Relaxed crystal structures

Li2ZrBr6 (P-31m), relaxed in rev-vdW-DF2:
{"group": "P-31m", "cell": {"a": 6.659, "c": 6.245}, "sites": [["Li", "2c", "1/3", "2/3", 0], ["Zr", "1a", 0, 0, 0], ["Br", "6k", 0.3241, 0, 0.244]]}

Na2ZrBr6 (P-31m), relaxed in rev-vdW-DF2:
{"group": "P-31m", "cell": {"a": 7.125, "c": 6.298}, "sites": [["Na", "2c", "1/3", "2/3", 0], ["Zr", "1a", 0, 0, 0], ["Br", "6k", 0.3016, 0, 0.2464]]}

Na2ZrBr6 (P-31m), relaxed in rev-vdW-DF2:
{"group": "P-31m", "cell": {"a": 7.01, "c": 6.325}, "sites": [["Na", "2d", "1/3", "2/3", 0.5], ["Zr", "1a", 0, 0, 0], ["Br", "6k", 0.3112, 0, 0.2344]]}

Mg2BeBr6 (P-31m), relaxed in rev-vdW-DF2:
{"group": "P-31m", "cell": {"a": 6.473, "c": 6.217}, "sites": [["Mg", "2c", "1/3", "2/3", 0], ["Be", "1a", 0, 0, 0], ["Br", "6k", 0.312, 0, 0.2342]]}

MgBe2Br6 (C2/m), relaxed in rev-vdW-DF2:
{"group": "C2/m", "cell": {"a": 12.316, "b": 3.692, "c": 10.641, "beta": 113.8}, "sites": [["Mg", "2a", 0, 0, 0], ["Be", "4i", 0.8332, 0, 0.2828], ["Br", "4i", 0.3303, 0, 0.9186], ["Br", "4i", 0.9929, 0, 0.2472], ["Br", "4i", 0.3247, 0, 0.3977]]}

BeBr2 (P42/nmc), relaxed in rev-vdW-DF2:
{"group": "P4_2/nmc", "origin": 1, "cell": {"a": 3.557, "c": 11.264}, "sites": [["Be", "2a", 0, 0, 0], ["Br", "4d", 0, 0.5, 0.1172]]}

SrBe2Br6 (C2/m), relaxed in rev-vdW-DF2:
{"group": "C2/m", "cell": {"a": 7.667, "b": 7.29, "c": 9.694, "beta": 111.25}, "sites": [["Sr", "2a", 0, 0, 0], ["Be", "4i", 0.4297, 0, 0.346], ["Br", "8j", 0.3409, 0.242, 0.202], ["Br", "4i", 0.2801, 0, 0.5036]]}

ZnBe2Br6 (Pmm2), relaxed in rev-vdW-DF2:
{"group": "Pmm2", "cell": {"a": 10.949, "b": 3.636, "c": 5.763}, "sites": [["Zn", "1a", 0, 0, 0.5], ["Be", "2e", 0.3375, 0, 0.5135], ["Br", "1b", 0, 0.5, 0.2247], ["Br", "2e", 0.18, 0, 0.751], ["Br", "2f", 0.3345, 0.5, 0.2875], ["Br", "1c", 0.5, 0, 0.7409]]}

MgBe2Br6 (Pmm2), relaxed in rev-vdW-DF2:
{"group": "Pmm2", "cell": {"a": 11.124, "b": 3.671, "c": 5.798}, "sites": [["Mg", "1a", 0, 0, 0.5], ["Be", "2e", 0.3397, 0, 0.5178], ["Br", "1b", 0, 0.5, 0.2127], ["Br", "2e", 0.1853, 0, 0.7546], ["Br", "2f", 0.336, 0.5, 0.2939], ["Br", "1c", 0.5, 0, 0.7419]]}

CdBe2Br6 (Pmm2), relaxed in rev-vdW-DF2:
{"group": "Pmm2", "cell": {"a": 11.229, "b": 3.675, "c": 5.848}, "sites": [["Cd", "1a", 0, 0, 0.5], ["Be", "2e", 0.3407, 0, 0.5141], ["Br", "1b", 0, 0.5, 0.1843], ["Br", "2e", 0.192, 0, 0.7573], ["Br", "2f", 0.335, 0.5, 0.2927], ["Br", "1c", 0.5, 0, 0.7348]]}

ZnBe2Br6 (Pmm2), relaxed in r2SCAN+rVV10:
{"group": "Pmm2", "cell": {"a": 10.929, "b": 3.632, "c": 5.741}, "sites": [["Zn", "1a", 0, 0, 0.5], ["Be", "2e", 0.3372, 0, 0.5126], ["Br", "1b", 0, 0.5, 0.2279], ["Br", "2e", 0.1791, 0, 0.7491], ["Br", "2f", 0.3343, 0.5, 0.2871], ["Br", "1c", 0.5, 0, 0.7392]]}
